Relaxed point defects in YSbSe3 (R3m)

Each is one defect in a periodic cell, named by the atoms that it adds and removes. Nearby atoms may have rearranged, and its site needn't be the most stable one. Unless it was free, the lattice is the bulk crystal's, which may come from another functional.

One Se vacancy (Sb10Se29Y10, charge +2), relaxed in r2SCAN+rVV10:
49
Lattice="-10.1837 3.5277 0 -4.0735 -4.7036 -9.6023 -6.1102 -5.8796 9.6023" pbc="T T T"
Y -14.228 -1.214 -9.514
Se -12.181 -2.311 -8.046
Se -14.331 -3.555 -5.214
Se -6.13 -3.606 -5.223
Se -10.118 -3.537 -5.23
Sb -16.351 -4.795 -3.793
Sb -8.181 -4.77 -3.839
Sb -12.24 -4.686 -3.718
Sb -14.415 -1.3 -3.73
Sb -9.989 -1.258 -3.718
Sb -5.994 -1.172 -3.736
Se -5.94 -5.774 -1.865
Se -8.298 -2.244 -1.886
Se -18.342 -5.888 -1.781
Se -14.227 -5.882 -1.777
Se -10.214 -5.89 -1.769
Se -12.222 -2.386 -1.743
Se -4.125 -2.344 -1.731
Se -10.154 1.198 -1.747
Y -8.18 -7.09 0.034
Y -12.2 -0.007 0.025
Y -16.282 -7.043 0.054
Y -12.215 -7.036 0.067
Y -14.211 -3.532 0.076
Y -10.208 -3.516 0.059
Y -6.037 -3.52 0.093
Y -4.099 -0.04 0.07
Y -8.16 0.056 0.1
Se -8.123 -4.705 1.404
Se -14.231 -8.246 1.457
Se -10.181 -8.237 1.486
Se -16.298 -4.67 1.46
Se -12.203 -4.732 1.536
Se -14.224 -1.175 1.515
Se -10.187 -1.172 1.501
Se -6.143 -1.176 1.511
Se -2.035 -1.191 1.482
Se -12.245 -2.355 4.337
Se -4.097 -2.384 4.299
Se -8.165 -2.312 4.35
Se -14.192 -5.933 4.41
Se -10.136 -5.814 4.372
Se -6.15 -5.827 4.389
Sb -6.113 -3.468 5.802
Sb -10.207 -3.444 5.81
Sb -8.127 -6.857 5.883
Sb -14.275 -3.558 5.912
Se -8.164 -4.887 7.724
Se -12.251 -4.708 7.819

One Se vacancy (Sb10Se29Y10, charge -2), relaxed in r2SCAN+rVV10:
49
Lattice="-10.1837 3.5277 0 -4.0735 -4.7036 -9.6023 -6.1102 -5.8796 9.6023" pbc="T T T"
Y -14.228 -1.146 -9.446
Se -8.135 -2.326 -8.072
Se -12.184 -2.372 -8.038
Se -10.164 -3.79 -5.266
Se -6.197 -3.469 -5.31
Se -14.291 -3.611 -5.215
Sb -11.602 -0.72 -4.49
Sb -12.099 -4.795 -3.833
Sb -8.194 -4.692 -3.796
Sb -14.364 -1.236 -3.844
Sb -6.143 -1.132 -3.831
Sb -16.269 -4.76 -3.69
Se -12.028 -2.045 -2.073
Se -8.077 -2.342 -1.771
Se -6.189 -5.974 -1.658
Se -14.271 -5.896 -1.681
Se -10.178 -5.9 -1.743
Se -4.008 -2.324 -1.712
Se -10.138 1.3 -1.652
Se -18.344 -5.861 -1.649
Y -10.081 -3.472 -0.086
Y -14.324 -3.532 0.016
Y -6.096 -3.54 -0.018
Y -8.099 -0.014 0.02
Y -16.283 -7.06 0.085
Y -8.148 -7.056 0.122
Y -12.201 -7.021 0.094
Y -4.036 0.01 0.076
Y -12.173 0.052 0.052
Se -12.16 -4.557 1.341
Se -14.206 -1.185 1.427
Se -10.14 -1.178 1.449
Se -8.141 -4.649 1.476
Se -6.071 -1.211 1.457
Se -10.179 -8.187 1.609
Se -16.277 -4.704 1.566
Se -2.027 -1.165 1.559
Se -6.043 -5.977 4.432
Se -10.108 -5.919 4.413
Se -14.116 -5.805 4.367
Se -8.096 -2.467 4.387
Se -4.046 -2.456 4.428
Se -12.126 -2.368 4.397
Sb -14.167 -3.636 5.811
Sb -6.048 -3.666 5.915
Sb -10.111 -3.633 5.863
Sb -8.018 -7.288 6.025
Se -12.181 -4.699 7.897
Se -8.108 -4.639 7.967

One Y vacancy (Sb10Se30Y9, charge -3), relaxed in r2SCAN+rVV10:
49
Lattice="-10.1837 3.5277 0 -4.0735 -4.7036 -9.6023 -6.1102 -5.8796 9.6023" pbc="T T T"
Se -12.205 -2.338 -8.163
Se -10.183 -3.628 -5.285
Se -14.16 -3.458 -5.284
Se -6.125 -3.54 -5.268
Se -12.194 0.058 -5.22
Sb -8.223 -4.704 -3.805
Sb -12.217 -4.642 -3.817
Sb -14.277 -1.225 -3.808
Sb -6.095 -1.191 -3.763
Sb -16.396 -4.789 -3.657
Sb -10.189 -1.045 -3.657
Se -18.221 -5.807 -1.856
Se -10.215 1.036 -1.861
Se -14.271 -5.898 -1.751
Se -10.175 -5.871 -1.75
Se -6.101 -5.888 -1.764
Se -12.217 -2.347 -1.782
Se -8.163 -2.345 -1.773
Se -4.085 -2.335 -1.757
Y -14.263 -3.537 0.003
Y -10.177 -3.511 0.034
Y -6.116 -3.534 0.001
Y -16.339 -7.082 0.086
Y -12.152 -7.107 0.093
Y -8.198 -7.108 0.085
Y -3.983 -0.031 0.109
Y -12.205 0.085 0.085
Y -8.156 0.086 0.078
Se -14.272 -1.187 1.427
Se -6.117 -1.201 1.434
Se -14.242 -8.219 1.499
Se -10.168 -8.241 1.463
Se -16.263 -4.689 1.485
Se -12.216 -4.676 1.456
Se -8.14 -4.689 1.456
Se -10.183 -1.178 1.49
Se -1.998 -1.169 1.463
Se -10.167 -5.897 4.398
Se -6.134 -5.869 4.404
Se -14.234 -5.83 4.406
Se -8.154 -2.395 4.406
Se -4.13 -2.388 4.382
Se -12.343 -2.318 4.393
Sb -8.14 -7.062 5.887
Sb -14.219 -3.487 5.882
Sb -6.122 -3.526 5.883
Sb -10.095 -3.58 5.987
Se -12.223 -4.714 7.844
Se -8.27 -4.631 7.762

One Y vacancy (Sb10Se30Y9, charge -2, atomic moments summing to 0.7 μB), relaxed in r2SCAN+rVV10:
49
Lattice="-10.1837 3.5277 0 -4.0735 -4.7036 -9.6023 -6.1102 -5.8796 9.6023" pbc="T T T"
Se -12.23 -2.321 -8.15
Se -10.179 -3.642 -5.297
Se -14.147 -3.453 -5.292
Se -6.131 -3.542 -5.272
Se -12.206 0.053 -5.225
Sb -8.217 -4.718 -3.807
Sb -12.208 -4.645 -3.824
Sb -14.268 -1.223 -3.8
Sb -6.096 -1.19 -3.76
Sb -16.392 -4.778 -3.659
Sb -10.187 -1.039 -3.65
Se -18.23 -5.792 -1.856
Se -10.217 1.044 -1.863
Se -14.28 -5.91 -1.753
Se -6.106 -5.886 -1.756
Se -12.224 -2.348 -1.774
Se -8.17 -2.345 -1.769
Se -4.088 -2.335 -1.757
Se -10.176 -5.875 -1.744
Y -14.256 -3.527 0.013
Y -10.184 -3.521 0.039
Y -6.112 -3.53 0.016
Y -16.335 -7.072 0.078
Y -12.165 -7.109 0.08
Y -8.174 -7.091 0.078
Y -3.987 -0.026 0.096
Y -12.208 0.08 0.083
Y -8.164 0.077 0.064
Se -14.269 -1.182 1.448
Se -6.12 -1.183 1.439
Se -10.157 -8.284 1.486
Se -14.251 -8.217 1.5
Se -16.261 -4.69 1.488
Se -12.219 -4.699 1.47
Se -8.143 -4.689 1.473
Se -10.183 -1.177 1.488
Se -1.988 -1.159 1.468
Se -10.174 -5.914 4.366
Se -6.128 -5.869 4.403
Se -14.238 -5.833 4.405
Se -8.161 -2.39 4.393
Se -4.108 -2.388 4.366
Se -12.321 -2.318 4.397
Sb -8.147 -7.063 5.88
Sb -14.219 -3.493 5.884
Sb -6.123 -3.525 5.88
Sb -10.097 -3.576 5.972
Se -12.222 -4.703 7.848
Se -8.257 -4.628 7.763

One Sb vacancy (Sb9Se30Y10, charge -3), relaxed in r2SCAN+rVV10:
49
Lattice="-10.1837 3.5277 0 -4.0735 -4.7036 -9.6023 -6.1102 -5.8796 9.6023" pbc="T T T"
Y -4.071 -4.693 -9.542
Se -12.218 -2.356 -8.117
Se -14.254 -3.592 -5.194
Se -10.277 -3.481 -5.235
Se -6.212 -3.5 -5.207
Se -12.182 0.05 -5.205
Sb -16.174 -4.628 -3.779
Sb -12.31 -4.63 -3.781
Sb -8.083 -4.624 -3.783
Sb -6.149 -1.302 -3.793
Sb -10.307 -1.118 -3.814
Se -14.271 -5.896 -1.76
Se -6.141 -5.896 -1.768
Se -12.196 -2.373 -1.761
Se -4.051 -2.31 -1.75
Se -18.365 -5.897 -1.713
Se -10.194 -5.912 -1.696
Se -8.12 -2.351 -1.742
Se -10.177 1.184 -1.743
Y -16.299 -7.045 0.036
Y -8.12 -7.037 0.029
Y -14.248 -3.514 -0.033
Y -10.196 -3.538 0.005
Y -6.08 -3.541 -0.024
Y -12.221 -0.011 -0.024
Y -8.134 -0.009 0.036
Y -4.056 -0.023 0.027
Y -12.206 -7.061 0.054
Se -14.233 -1.183 1.442
Se -10.176 -1.185 1.443
Se -14.274 -8.223 1.457
Se -10.173 -8.228 1.507
Se -16.251 -4.684 1.454
Se -12.227 -4.69 1.47
Se -8.114 -4.683 1.466
Se -6.1 -1.192 1.472
Se -2.023 -1.201 1.485
Se -14.254 -5.853 4.381
Se -10.182 -5.949 4.365
Se -6.046 -5.842 4.395
Se -12.185 -2.408 4.383
Se -8.137 -2.409 4.401
Se -4.037 -2.313 4.389
Sb -8.156 -7.173 5.815
Sb -10.16 -3.595 5.838
Sb -14.22 -3.528 5.839
Sb -6.072 -3.52 5.882
Se -12.224 -4.681 7.884
Se -8.13 -4.671 7.882

One interstitial Se atom (Sb10Se31Y10, charge -2), loosely relaxed in r2SCAN+rVV10:
51
Lattice="-10.1837 3.5277 0 -4.0735 -4.7036 -9.6023 -6.1102 -5.8796 9.6023" pbc="T T T"
Se -12.27 -2.348 -8.171
Se -8.193 -2.361 -8.137
Se -4.055 -2.354 -5.552
Se -14.259 -3.506 -5.265
Se -6.574 -3.837 -5.178
Se -10.199 -3.637 -5.156
Se -11.708 -0.31 -5.193
Sb -5.94 -1.324 -3.982
Sb -14.156 -1.001 -3.99
Sb -16.292 -4.622 -3.753
Sb -12.258 -4.615 -3.687
Sb -9.932 -1.303 -3.663
Sb -8.293 -4.854 -3.61
Se -18.308 -5.897 -1.838
Se -10.14 1.1 -1.805
Se -10.348 -5.903 -1.704
Se -6.045 -5.839 -1.719
Se -4.048 -2.376 -1.678
Se -12.175 -2.326 -1.708
Se -14.335 -5.703 -1.65
Se -8.048 -2.451 -1.615
Y -8.094 -7.018 -0.076
Y -16.33 -7.051 0.041
Y -12.324 -7.036 -0.009
Y -12.184 -0.002 0.033
Y -8.125 -0.029 0.03
Y -4.084 -0.017 0.017
Y -14.238 -3.476 0.117
Y -10.17 -3.538 0.077
Y -6.063 -3.532 0.102
Se -10.185 -8.268 1.099
Se -1.994 -1.15 1.426
Se -8.128 -4.755 1.49
Se -16.332 -4.677 1.473
Se -12.218 -4.731 1.517
Se -10.156 -1.18 1.503
Se -6.09 -1.158 1.522
Se -14.183 -1.132 1.558
Se -14.158 -5.924 4.346
Se -6.114 -5.87 4.338
Se -10.161 -5.302 4.422
Se -4.154 -2.388 4.411
Se -12.219 -2.256 4.408
Se -8.155 -2.252 4.435
Sb -8.309 -7.077 5.586
Sb -14.227 -3.568 5.83
Sb -6.192 -3.585 5.849
Sb -10.198 -3.302 5.977
Se -12.244 -4.682 7.849
Se -8.234 -4.726 7.802
Y -16.299 -2.43 9.463

One interstitial Y atom (Sb10Se30Y11, charge +3), loosely relaxed in r2SCAN+rVV10:
51
Lattice="-10.1837 3.5277 0 -4.0735 -4.7036 -9.6023 -6.1102 -5.8796 9.6023" pbc="T T T"
Se -12.19 -2.346 -8.075
Se -14.308 -3.496 -5.324
Se -10.194 -3.493 -5.302
Se -6.121 -3.532 -5.296
Se -12.155 0.035 -5.046
Sb -16.321 -4.715 -3.874
Sb -8.191 -4.704 -3.888
Sb -12.271 -4.615 -3.837
Sb -14.336 -1.206 -3.792
Sb -6.155 -1.298 -3.697
Sb -10.061 -1.239 -3.714
Se -18.341 -6.003 -1.852
Se -10.297 -5.82 -1.877
Se -6.024 -5.815 -1.858
Se -14.283 -5.842 -1.802
Se -12.24 -2.314 -1.785
Se -8.159 -2.367 -1.747
Se -4.063 -2.358 -1.701
Se -10.149 1.129 -1.699
Y -8.148 -7.07 -0.515
Y -16.314 -7.116 -0.004
Y -12.296 -6.991 0.007
Y -14.216 -3.473 0.002
Y -10.274 -3.492 -0.009
Y -6.028 -3.509 0.041
Y -12.204 -0.019 0.13
Y -8.118 -0.031 0.123
Y -4.052 0.006 0.118
Y -10.142 3.464 0.051
Se -10.102 -8.152 1.297
Se -8.159 -4.794 1.271
Se -16.395 -4.643 1.299
Se -14.263 -8.184 1.489
Se -12.241 -4.693 1.488
Se -14.268 -1.2 1.537
Se -10.161 -1.227 1.53
Se -6.087 -1.207 1.536
Se -1.998 -1.159 1.524
Y -8.174 -7.006 2.918
Se -4.131 -2.353 4.29
Se -8.187 -2.308 4.339
Se -14.196 -5.956 4.378
Se -12.184 -2.396 4.354
Se -10.189 -5.886 4.604
Se -6.105 -5.903 4.569
Sb -6.166 -3.423 5.817
Sb -14.11 -3.648 5.903
Sb -10.157 -3.399 5.917
Sb -8.09 -7.053 6.296
Se -12.231 -4.735 7.841
Se -8.142 -4.68 7.912

One interstitial Sb atom (Sb11Se30Y10, charge +5), loosely relaxed in r2SCAN+rVV10:
51
Lattice="-10.1837 3.5277 0 -4.0735 -4.7036 -9.6023 -6.1102 -5.8796 9.6023" pbc="T T T"
Se -12.213 -2.294 -8.204
Se -8.152 -2.345 -8.084
Sb -6.117 -3.504 -7.223
Se -10.167 -3.592 -5.252
Se -14.18 -3.534 -5.31
Se -12.155 -0.073 -5.232
Se -6.089 -3.521 -4.769
Sb -12.242 -4.794 -3.903
Sb -16.311 -4.666 -3.871
Sb -10.056 -1.227 -3.762
Sb -13.925 -1.355 -3.655
Sb -8.368 -4.864 -3.631
Sb -6.103 -0.847 -3.629
Se -10.17 -5.858 -1.772
Se -6.077 -5.868 -1.768
Se -18.353 -5.791 -1.833
Se -14.311 -5.845 -1.802
Se -12.201 -2.43 -1.787
Se -4.043 -2.376 -1.791
Se -10.219 1.139 -1.822
Se -8.177 -2.358 -1.738
Y -12.257 -6.929 -0.212
Y -4.182 -0.08 -0.185
Y -7.999 -6.955 -0.09
Y -16.418 -6.946 -0.128
Y -12.226 -0.146 -0.113
Y -6.09 -3.521 0.047
Y -8.169 -0.023 0.049
Y -14.263 -3.531 0.097
Y -10.126 -3.526 0.129
Se -10.199 -8.243 1.511
Se -12.21 -4.786 1.454
Se -8.109 -4.751 1.518
Se -16.349 -4.75 1.478
Se -14.203 -1.135 1.48
Se -10.241 -1.11 1.504
Se -6.06 -1.13 1.454
Se -1.999 -1.15 1.568
Se -6.166 -5.889 4.236
Se -8.182 -2.373 4.202
Se -12.25 -2.3 4.246
Se -14.219 -5.831 4.346
Se -4.14 -2.346 4.322
Se -10.24 -5.831 4.354
Sb -6.202 -3.585 5.685
Sb -10.224 -3.451 5.717
Sb -14.313 -3.428 5.69
Sb -8.166 -7.091 5.803
Se -12.258 -4.656 7.801
Se -8.167 -4.717 7.828
Y -16.195 -2.428 9.38

One interstitial Sb atom (Sb11Se30Y10, charge +3), loosely relaxed in r2SCAN+rVV10:
51
Lattice="-10.1837 3.5277 0 -4.0735 -4.7036 -9.6023 -6.1102 -5.8796 9.6023" pbc="T T T"
Se -12.203 -2.353 -8.054
Se -14.317 -3.507 -5.32
Se -10.219 -3.503 -5.293
Se -6.127 -3.509 -5.284
Se -12.188 -0.02 -5.054
Sb -16.334 -4.717 -3.87
Sb -8.182 -4.685 -3.868
Sb -12.276 -4.63 -3.847
Sb -14.344 -1.207 -3.797
Sb -10.106 -1.234 -3.724
Sb -6.153 -1.245 -3.701
Se -10.287 -5.835 -1.872
Se -6.052 -5.806 -1.852
Se -18.345 -5.998 -1.832
Se -8.097 -2.356 -1.751
Se -12.212 -2.298 -1.778
Se -14.347 -5.868 -1.747
Se -4.047 -2.342 -1.702
Se -10.154 1.131 -1.702
Y -8.152 -7.076 -0.49
Y -16.324 -7.143 0.019
Y -12.313 -6.984 0.005
Y -10.266 -3.5 -0.019
Y -6.026 -3.504 0.035
Y -14.194 -3.44 -0.029
Y -10.143 3.448 0.047
Y -12.197 -0.002 0.133
Y -8.118 -0.034 0.124
Y -4.056 -0.004 0.127
Se -10.105 -8.158 1.329
Se -8.158 -4.816 1.31
Se -16.352 -4.637 1.311
Se -14.256 -8.191 1.507
Se -12.239 -4.682 1.472
Se -14.263 -1.195 1.533
Se -10.158 -1.244 1.526
Se -1.992 -1.152 1.545
Se -6.093 -1.219 1.553
Sb -8.134 -7.053 2.832
Se -12.191 -2.382 4.347
Se -8.19 -2.314 4.339
Se -4.124 -2.343 4.298
Se -14.208 -5.937 4.383
Se -10.128 -5.85 4.573
Se -6.081 -5.896 4.552
Sb -6.15 -3.436 5.814
Sb -14.132 -3.625 5.901
Sb -10.172 -3.395 5.904
Sb -8.104 -7.033 6.241
Se -12.247 -4.746 7.875
Se -8.132 -4.707 7.921

Se in place of one Y atom (Sb10Se31Y9, charge +1), loosely relaxed in r2SCAN+rVV10:
50
Lattice="-10.1837 3.5277 0 -4.0735 -4.7036 -9.6023 -6.1102 -5.8796 9.6023" pbc="T T T"
Se -14.265 -1.171 -9.303
Se -12.411 -2.235 -8.156
Se -14.229 -3.504 -5.214
Se -10.183 -3.534 -5.233
Se -6.115 -3.531 -5.211
Se -12.2 0.005 -5.179
Sb -12.21 -4.689 -3.789
Sb -8.154 -4.711 -3.764
Sb -6.127 -1.172 -3.758
Sb -16.344 -4.732 -3.724
Sb -14.24 -1.193 -3.739
Sb -10.164 -1.132 -3.685
Se -14.268 -5.856 -1.769
Se -18.284 -5.839 -1.83
Se -10.183 1.111 -1.807
Se -10.194 -5.907 -1.741
Se -6.097 -5.86 -1.739
Se -12.224 -2.377 -1.746
Se -8.154 -2.374 -1.735
Se -4.07 -2.344 -1.728
Y -12.28 -7.076 -0.025
Y -8.093 -7.065 -0.028
Y -16.294 -6.998 -0.037
Y -12.175 -0.033 -0.023
Y -8.177 -0.041 -0.017
Y -4.106 0.052 -0.048
Y -10.175 -3.559 0.064
Y -14.236 -3.518 0.086
Y -6.102 -3.523 0.077
Se -1.857 -1.055 1.446
Se -10.188 -8.441 1.46
Se -14.316 -8.22 1.454
Se -12.199 -4.781 1.493
Se -8.144 -4.768 1.491
Se -16.298 -4.713 1.486
Se -10.171 -1.171 1.485
Se -14.196 -1.123 1.492
Se -6.091 -1.11 1.47
Se -14.266 -5.886 4.383
Se -10.196 -5.906 4.374
Se -6.137 -5.879 4.367
Se -8.167 -2.362 4.357
Se -12.256 -2.326 4.365
Se -4.073 -2.34 4.369
Sb -14.278 -3.497 5.834
Sb -6.141 -3.537 5.843
Sb -8.148 -7.046 5.881
Sb -10.171 -3.523 5.853
Se -12.267 -4.688 7.839
Se -8.215 -4.658 7.773

Se in place of one Y atom (Sb10Se31Y9, charge -1), relaxed in r2SCAN+rVV10:
50
Lattice="-10.1837 3.5277 0 -4.0735 -4.7036 -9.6023 -6.1102 -5.8796 9.6023" pbc="T T T"
Se -4.841 -4.494 -9.2
Se -12.066 -2.42 -8.06
Se -10.133 -3.552 -5.273
Se -14.162 -3.485 -5.259
Se -6.112 -3.538 -5.191
Se -12.176 -0.001 -5.21
Sb -12.187 -4.668 -3.846
Sb -8.189 -4.684 -3.764
Sb -14.235 -1.23 -3.784
Sb -16.424 -4.76 -3.704
Sb -10.146 -1.093 -3.651
Sb -6.093 -1.145 -3.731
Se -18.268 -5.839 -1.856
Se -14.271 -5.905 -1.808
Se -12.184 -2.382 -1.76
Se -8.134 -2.361 -1.751
Se -10.195 1.085 -1.801
Se -10.162 -5.946 -1.744
Se -6.092 -5.906 -1.736
Se -4.007 -2.34 -1.726
Y -12.243 -7.117 -0.042
Y -8.102 -7.135 -0.009
Y -14.238 -3.572 0.011
Y -10.149 -3.572 0.032
Y -6.076 -3.537 0.018
Y -12.135 -0.048 -0.002
Y -3.914 0.033 0.01
Y -16.332 -7.106 0.053
Y -8.091 0.062 0.076
Se -12.191 -4.776 1.44
Se -14.197 -1.182 1.416
Se -5.992 -1.184 1.411
Se -14.21 -8.233 1.466
Se -8.12 -4.789 1.455
Se -16.269 -4.72 1.478
Se -10.141 -1.215 1.478
Se -10.251 -8.372 1.568
Se -2.072 -1.244 1.763
Se -10.173 -5.946 4.346
Se -6.15 -5.898 4.349
Se -8.122 -2.326 4.285
Se -12.482 -2.228 4.297
Se -14.227 -5.873 4.403
Se -4.103 -2.332 4.364
Sb -14.268 -3.462 5.832
Sb -10.155 -3.509 5.768
Sb -6.155 -3.519 5.791
Sb -8.14 -7.086 5.85
Se -8.391 -4.52 7.5
Se -12.181 -4.708 7.805

Se in place of one Y atom (Sb10Se31Y9, charge -3), loosely relaxed in r2SCAN+rVV10:
50
Lattice="-10.1837 3.5277 0 -4.0735 -4.7036 -9.6023 -6.1102 -5.8796 9.6023" pbc="T T T"
Se -13.065 -1.838 -9.254
Se -11.657 -2.665 -7.541
Se -10.152 -3.749 -5.252
Se -6.15 -3.54 -5.282
Se -14.144 -3.408 -5.322
Se -12.25 0.103 -5.268
Sb -8.183 -4.761 -3.785
Sb -12.256 -4.658 -3.83
Sb -14.289 -1.207 -3.829
Sb -6.138 -1.19 -3.776
Sb -16.41 -4.748 -3.748
Sb -10.255 -1.048 -3.74
Se -18.202 -5.687 -1.972
Se -10.312 0.943 -1.97
Se -14.337 -5.903 -1.76
Se -6.124 -5.89 -1.792
Se -10.204 -5.848 -1.777
Se -12.261 -2.356 -1.811
Se -8.208 -2.301 -1.797
Se -4.127 -2.318 -1.795
Y -14.31 -3.545 -0.025
Y -10.215 -3.477 0.005
Y -6.161 -3.521 -0.045
Y -8.217 0.158 0.043
Y -16.43 -7.085 0.058
Y -12.195 -7.07 0.054
Y -8.244 -7.078 0.067
Y -4.031 -0.016 0.087
Y -12.278 0.08 0.056
Se -8.179 -4.659 1.426
Se -12.253 -4.639 1.427
Se -14.332 -1.197 1.4
Se -6.165 -1.211 1.377
Se -14.247 -8.197 1.455
Se -10.227 -8.108 1.51
Se -16.326 -4.699 1.458
Se -2.14 -1.218 1.507
Se -10.223 -1.129 1.459
Se -4.153 -2.376 4.331
Se -10.218 -5.874 4.368
Se -6.158 -5.858 4.38
Se -14.272 -5.794 4.389
Se -8.214 -2.39 4.371
Se -12.382 -2.338 4.376
Sb -8.193 -7.033 5.845
Sb -6.152 -3.516 5.845
Sb -14.255 -3.478 5.881
Sb -10.125 -3.572 5.971
Se -12.239 -4.72 7.825
Se -8.272 -4.621 7.754

Se in place of one Y atom (Sb10Se31Y9, charge -2, atomic moments summing to 0.7 μB), loosely relaxed in r2SCAN+rVV10:
50
Lattice="-10.1837 3.5277 0 -4.0735 -4.7036 -9.6023 -6.1102 -5.8796 9.6023" pbc="T T T"
Se -13.136 -1.842 -9.187
Se -11.675 -2.673 -7.558
Se -6.152 -3.525 -5.271
Se -14.142 -3.417 -5.32
Se -12.258 0.083 -5.26
Se -10.158 -3.744 -5.246
Sb -8.169 -4.76 -3.774
Sb -12.246 -4.666 -3.822
Sb -14.278 -1.196 -3.821
Sb -6.149 -1.181 -3.777
Sb -16.403 -4.755 -3.746
Sb -10.245 -1.062 -3.73
Se -18.197 -5.706 -1.962
Se -10.293 0.946 -1.97
Se -14.332 -5.898 -1.754
Se -10.209 -5.855 -1.775
Se -6.127 -5.892 -1.789
Se -12.259 -2.357 -1.806
Se -8.211 -2.307 -1.789
Se -4.121 -2.313 -1.79
Y -12.204 -7.078 0.042
Y -14.302 -3.532 -0.01
Y -10.215 -3.492 0.015
Y -6.159 -3.527 -0.043
Y -12.26 0.068 0.034
Y -8.228 0.109 0.041
Y -8.231 -7.066 0.054
Y -16.408 -7.04 0.053
Y -4.043 0.005 0.056
Se -12.253 -4.667 1.434
Se -8.176 -4.667 1.437
Se -14.311 -1.172 1.403
Se -6.139 -1.206 1.382
Se -14.272 -8.192 1.457
Se -10.216 -8.16 1.485
Se -16.327 -4.685 1.471
Se -2.055 -1.166 1.471
Se -10.229 -1.137 1.47
Se -4.139 -2.367 4.339
Se -10.229 -5.873 4.36
Se -14.282 -5.812 4.375
Se -6.168 -5.849 4.364
Se -8.218 -2.394 4.373
Se -12.369 -2.328 4.364
Sb -8.199 -7.028 5.838
Sb -14.273 -3.48 5.845
Sb -6.164 -3.517 5.844
Sb -10.143 -3.565 5.959
Se -8.281 -4.629 7.738
Se -12.278 -4.68 7.847

Se in place of one Sb atom (Sb9Se31Y10, charge +1), loosely relaxed in r2SCAN+rVV10:
50
Lattice="-10.1837 3.5277 0 -4.0735 -4.7036 -9.6023 -6.1102 -5.8796 9.6023" pbc="T T T"
Y -14.24 -1.188 -9.558
Se -8.11 -2.377 -8.088
Se -12.191 -2.346 -8.119
Se -5.973 -3.62 -5.22
Se -10.148 -3.549 -5.198
Se -14.251 -3.359 -5.205
Se -12.35 -0.071 -5.204
Se -14.252 -1.171 -4.047
Sb -8.124 -4.784 -3.702
Sb -16.354 -4.71 -3.692
Sb -12.165 -4.658 -3.7
Sb -10.143 -1.237 -3.689
Sb -6.055 -1.12 -3.7
Se -18.291 -5.869 -1.779
Se -14.251 -5.888 -1.757
Se -10.192 -5.85 -1.799
Se -6.123 -5.885 -1.789
Se -12.222 -2.358 -1.789
Se -8.18 -2.34 -1.782
Se -4.086 -2.349 -1.802
Se -10.181 1.177 -1.77
Y -8.124 -7.051 0.047
Y -14.25 -3.532 0.037
Y -6.101 -3.535 0.022
Y -12.217 -0.002 0.021
Y -4.068 -0.026 0.046
Y -16.264 -7.061 0.064
Y -12.213 -7.059 0.055
Y -10.189 -3.505 0.068
Y -8.144 0.001 0.064
Se -10.167 -8.23 1.463
Se -16.289 -4.708 1.503
Se -12.22 -4.705 1.484
Se -8.134 -4.694 1.472
Se -14.253 -1.173 1.46
Se -6.103 -1.192 1.481
Se -2.019 -1.185 1.469
Se -10.193 -1.143 1.513
Se -14.252 -5.9 4.396
Se -10.184 -5.859 4.387
Se -6.144 -5.902 4.366
Se -4.077 -2.378 4.379
Se -12.229 -2.327 4.378
Se -8.142 -2.334 4.373
Sb -6.146 -3.559 5.809
Sb -14.28 -3.55 5.827
Sb -10.19 -3.475 5.833
Sb -8.193 -7.029 5.906
Se -12.229 -4.737 7.819
Se -8.147 -4.727 7.823

Y in place of one Se atom (Sb10Se29Y11, charge +1, atomic moments summing to 1.1 μB), relaxed in r2SCAN+rVV10:
50
Lattice="-10.1837 3.5277 0 -4.0735 -4.7036 -9.6023 -6.1102 -5.8796 9.6023" pbc="T T T"
Se -8.182 -2.35 -8.097
Se -12.22 -2.307 -8.06
Y -12.205 -0.03 -6.485
Se -10.162 -3.561 -5.215
Se -14.258 -3.518 -5.215
Se -6.15 -3.539 -5.198
Sb -10.247 -1.142 -3.957
Sb -14.162 -1.086 -3.919
Sb -16.316 -4.677 -3.737
Sb -8.142 -4.723 -3.685
Sb -12.234 -4.646 -3.736
Sb -6.111 -1.233 -3.691
Se -18.336 -5.888 -1.76
Se -4.065 -2.359 -1.774
Se -10.154 1.153 -1.751
Se -14.249 -5.853 -1.687
Se -10.22 -5.887 -1.707
Se -6.103 -5.947 -1.694
Se -12.227 -2.364 -1.742
Se -8.103 -2.372 -1.703
Y -16.247 -7.09 -0.054
Y -0.055 -0.037 -0.09
Y -8.154 -6.993 -0.038
Y -8.135 -0.065 0.035
Y -12.201 -0.012 0.032
Y -4.061 -0.015 0.038
Y -12.256 -7.029 0.109
Y -14.203 -3.489 0.066
Y -10.173 -3.518 0.072
Y -6.086 -3.533 0.063
Se -12.207 -4.683 1.549
Se -8.136 -4.731 1.504
Se -14.224 -1.17 1.524
Se -10.163 -1.158 1.51
Se -6.086 -1.169 1.511
Se -2 -1.169 1.468
Se -10.124 -8.286 1.579
Se -16.343 -4.738 1.558
Se -14.249 -5.915 4.379
Se -10.21 -5.861 4.386
Se -6.122 -5.852 4.381
Se -12.222 -2.354 4.386
Se -8.162 -2.344 4.386
Se -4.065 -2.332 4.411
Sb -8.192 -7.151 5.646
Sb -14.288 -3.549 5.843
Sb -10.198 -3.5 5.83
Sb -6.171 -3.524 5.878
Se -12.246 -4.712 7.868
Se -8.129 -4.595 7.908
